Relaxed structures: F-43m ZnS(111)A on P-3m1 Er2O2Se(0001)

4 cells of ZnS(111)A on 4 of Er2O2Se(0001), with [01-1] along [11-20]; the film is strained by −0.8% and −0.8% in the plane and +0.5% along its normal. The learned potential PET-MAD placed the film on the substrate, for up to three pairs of terminations. DFT then relaxed up to 6 Å on each side of the interface, with the rest of the substrate held and the rest of the film rigid, and the same atoms of each slab alone.

The strained slab of F-43m ZnS(111)A alone (32 S and 32 Zn atoms), relaxed in r2SCAN+rVV10:
64
Lattice="7.5344 0 0 -3.7672 6.5249 0 0 0 38.4" pbc="T T F"
Zn 2.002 1.014 7.683
Zn 5.534 1.018 7.683
Zn -0.003 4.481 7.685
S -0.001 2.17 7.837
S 3.766 2.349 7.789
S -2.04 5.345 7.786
S 2.033 5.345 7.788
Zn 3.766 2.182 10.108
Zn -1.899 5.422 10.106
Zn 1.895 5.423 10.107
Zn 0 2.169 10.211
S -0.002 6.516 10.933
S 1.889 3.259 10.957
S 5.644 3.257 10.956
S 3.765 6.511 10.955
Zn 1.881 3.254 13.269
Zn 5.648 3.254 13.269
Zn -0.003 6.516 13.269
Zn 3.764 6.516 13.269
S 1.881 1.079 14.063
S 5.648 1.079 14.063
S -0.003 4.341 14.063
S 3.764 4.341 14.063
Zn 1.881 1.079 16.387
Zn 5.648 1.079 16.387
Zn -0.003 4.341 16.387
Zn 3.764 4.341 16.387
S -0.003 2.166 17.181
S 3.764 2.166 17.181
S -1.887 5.429 17.181
S 1.881 5.429 17.181
Zn -0.003 2.166 19.505
Zn 3.764 2.166 19.505
Zn -1.887 5.429 19.505
Zn 1.881 5.429 19.505
S 1.881 3.254 20.299
S 5.648 3.254 20.299
S -0.003 6.516 20.299
S 3.764 6.516 20.299
Zn 1.881 3.254 22.622
Zn 5.648 3.254 22.622
Zn -0.003 6.516 22.622
Zn 3.764 6.516 22.622
S 1.881 1.079 23.416
S 5.648 1.079 23.416
S -0.003 4.341 23.416
S 3.764 4.341 23.416
Zn 1.792 1.03 25.733
Zn 5.734 1.03 25.732
Zn 3.763 4.443 25.732
Zn -0.004 4.342 25.773
S 3.764 2.168 26.171
S -0.004 2.174 26.635
S -1.883 5.427 26.633
S 1.874 5.427 26.635
Zn 3.767 2.167 28.34
Zn -0.006 2.047 29.04
Zn -1.995 5.493 29.036
Zn 1.985 5.49 29.038
S 3.763 0.1 29.66
S 1.975 3.198 29.655
S 5.552 3.205 29.663
S 3.762 6.517 29.971
Zn 3.759 2.165 30.717

The interface (24 Er, 24 O, 32 S, 12 Se and 32 Zn atoms), relaxed in r2SCAN+rVV10:
124
Lattice="7.5344 0 0 -3.7672 6.5249 0 0 0 60.48" pbc="T T F"
O 0 2.175 7.736
O 3.767 2.175 7.736
O -1.883 5.437 7.736
O 1.884 5.437 7.736
Er 1.882 1.087 8.32
Er 5.65 1.087 8.32
Er -0.001 4.349 8.32
Er 3.766 4.349 8.32
Se 0 0.002 10.325
Se 3.767 0.002 10.325
Se -1.884 3.264 10.325
Se 1.883 3.264 10.325
Er -0.004 2.174 12.328
Er 3.764 2.174 12.328
Er -1.887 5.436 12.328
Er 1.88 5.436 12.328
O 1.884 1.087 12.919
O 5.651 1.087 12.919
O 0 4.35 12.919
O 3.767 4.35 12.919
O 0 2.175 14.603
O 3.767 2.175 14.603
O -1.884 5.438 14.603
O 1.884 5.438 14.603
Er 1.884 1.087 15.16
Er 5.651 1.087 15.16
Er 0 4.35 15.16
Er 3.767 4.35 15.16
Se 0 0 17.117
Se 3.767 0 17.117
Se -1.884 3.263 17.117
Se 1.884 3.263 17.117
Er 0 2.175 19.074
Er 3.767 2.175 19.074
Er -1.884 5.438 19.074
Er 1.884 5.438 19.074
O 1.884 1.087 19.631
O 5.651 1.087 19.631
O 0 4.35 19.631
O 3.767 4.35 19.631
O 0 2.175 21.315
O 3.767 2.175 21.315
O -1.884 5.438 21.315
O 1.884 5.438 21.315
Er 1.883 1.087 21.876
Er 5.651 1.088 21.868
Er -0.001 4.35 21.875
Er 3.768 4.35 21.875
Se 3.795 0.016 23.829
Se 7.506 0.017 23.829
Se 5.65 3.231 23.828
Se 1.883 3.263 23.858
Er -1.885 5.44 25.698
Er 0.015 2.185 25.83
Er 3.751 2.185 25.828
Er 1.883 5.417 25.832
O 1.884 1.024 26.326
O -0.062 4.384 26.32
O 3.826 4.382 26.323
O 5.651 1.087 26.442
S 1.873 3.285 28.366
Zn 0.182 2.316 29.793
Zn 3.561 2.316 29.793
Zn 1.872 5.238 29.792
S 5.638 1.115 30.288
Zn -1.896 5.468 30.612
S 1.871 1.124 30.907
S -0.007 4.376 30.905
S 3.749 4.375 30.906
Zn 5.638 1.117 32.752
Zn 1.87 1.103 33.215
Zn -0.025 4.387 33.213
Zn 3.766 4.387 33.214
S 3.818 0.066 33.879
S 7.457 0.066 33.879
S 5.638 3.218 33.878
S 1.87 3.292 33.936
Zn -0.013 0.029 36.219
Zn 3.754 0.029 36.219
Zn -1.897 3.292 36.219
Zn 1.87 3.292 36.219
S -0.013 2.204 37.013
S 3.754 2.204 37.013
S -1.897 5.467 37.013
S 1.87 5.467 37.013
Zn -0.013 2.204 39.336
Zn 3.754 2.204 39.336
Zn -1.897 5.467 39.336
Zn 1.87 5.467 39.336
S 1.87 1.117 40.13
S 5.637 1.117 40.13
S -0.013 4.379 40.13
S 3.754 4.379 40.13
Zn 1.87 1.117 42.454
Zn 5.637 1.117 42.454
Zn -0.013 4.379 42.454
Zn 3.754 4.379 42.454
S -0.013 0.029 43.248
S 3.754 0.029 43.248
S -1.897 3.292 43.248
S 1.87 3.292 43.248
Zn -0.013 0.029 45.572
Zn 3.754 0.029 45.572
Zn -1.897 3.292 45.572
Zn 1.87 3.292 45.572
S -0.013 2.204 46.366
S 3.754 2.204 46.366
S -1.897 5.467 46.366
S 1.87 5.467 46.366
Zn -0.016 2.206 48.682
Zn 3.752 2.225 48.691
Zn -1.915 5.46 48.691
Zn 1.888 5.457 48.691
S 1.883 1.11 49.49
S 5.621 1.109 49.489
S -0.015 4.398 49.489
S 3.755 4.38 49.467
Zn 1.497 1.336 51.754
Zn 6.011 1.336 51.752
Zn -0.013 3.952 51.753
Zn 3.755 4.384 51.808
S 1.908 3.316 52.701
S 5.603 3.316 52.698
S 3.754 6.516 52.702

The strained slab of F-43m ZnS(111)A alone (32 S and 32 Zn atoms), relaxed in r2SCAN+rVV10:
64
Lattice="7.5344 0 0 -3.7672 6.5249 0 0 0 38.4" pbc="T T F"
S 1.866 3.296 7.004
Zn 0.21 2.339 8.453
Zn 3.523 2.339 8.453
Zn 1.867 5.209 8.454
S 5.634 1.121 8.935
Zn -1.901 5.47 9.358
S 1.866 1.13 9.597
S -0.009 4.378 9.596
S 3.742 4.378 9.597
Zn 5.634 1.118 11.404
Zn 1.867 1.105 11.902
Zn -0.028 4.387 11.901
Zn 3.762 4.387 11.902
S 3.819 0.07 12.553
S 7.449 0.07 12.553
S 5.634 3.214 12.553
S 1.867 3.293 12.616
Zn -0.016 0.027 14.893
Zn 3.751 0.027 14.893
Zn -1.9 3.29 14.893
Zn 1.867 3.29 14.893
S -0.016 2.202 15.687
S 3.751 2.202 15.687
S -1.9 5.465 15.687
S 1.867 5.465 15.687
Zn -0.016 2.202 18.01
Zn 3.751 2.202 18.01
Zn -1.9 5.465 18.01
Zn 1.867 5.465 18.01
S 1.867 1.115 18.804
S 5.635 1.115 18.804
S -0.016 4.377 18.804
S 3.751 4.377 18.804
Zn 1.867 1.115 21.128
Zn 5.635 1.115 21.128
Zn -0.016 4.377 21.128
Zn 3.751 4.377 21.128
S -0.016 0.027 21.922
S 3.751 0.027 21.922
S -1.9 3.29 21.922
S 1.867 3.29 21.922
Zn -0.016 0.027 24.246
Zn 3.751 0.027 24.246
Zn -1.9 3.29 24.246
Zn 1.867 3.29 24.246
S -0.016 2.202 25.04
S 3.751 2.202 25.04
S -1.9 5.465 25.04
S 1.867 5.465 25.04
Zn -0.019 2.204 27.356
Zn 3.749 2.223 27.365
Zn -1.918 5.458 27.365
Zn 1.885 5.455 27.364
S 3.752 4.378 28.141
S 1.88 1.108 28.164
S 5.618 1.107 28.163
S -0.018 4.396 28.163
Zn 1.494 1.335 30.428
Zn 6.008 1.334 30.426
Zn -0.015 3.95 30.427
Zn 3.752 4.382 30.482
S 1.905 3.314 31.375
S 5.6 3.314 31.372
S 3.751 6.514 31.376
